Relaxed surfaces of YPdSb (F-43m)

Miller indices refer to the conventional cell with roughly a = 6.6 Å. A slab's termination, or an adsorbate's site, needn't be the most stable one. Unless it was free, the lattice is the bulk crystal's, which may come from another functional.

A (110) slab (10 Pd, 10 Sb and 10 Y atoms), relaxed in r2SCAN+rVV10 with the first 6 atoms held:
30
Lattice="4.6333 0 0 0 6.5525 0 0 0 36.1499" pbc="T T F"
Y 0 0 16.917
Pd 2.317 1.638 16.917
Sb 0 3.276 16.917
Sb 2.317 0 19.233
Y 2.317 3.276 19.233
Pd 0 4.914 19.233
Sb 0 3.309 7.566
Y 0 0.003 7.716
Pd 2.317 1.649 7.82
Y 2.317 3.286 9.947
Pd 0 4.97 10.003
Sb 2.317 6.535 9.964
Y 0 0.018 12.299
Pd 2.317 1.637 12.286
Sb 0 3.285 12.287
Y 2.317 3.275 14.598
Pd 0 4.919 14.611
Sb 2.317 6.551 14.601
Pd 2.317 1.643 21.539
Sb 0 3.275 21.549
Y 0 6.552 21.552
Sb 2.317 0.009 23.863
Y 2.317 3.295 23.851
Pd 0 4.914 23.864
Pd 2.317 1.694 26.147
Y 0 0.009 26.203
Sb 0 3.259 26.186
Pd 0 4.926 28.33
Y 2.317 3.279 28.434
Sb 2.317 0.032 28.584
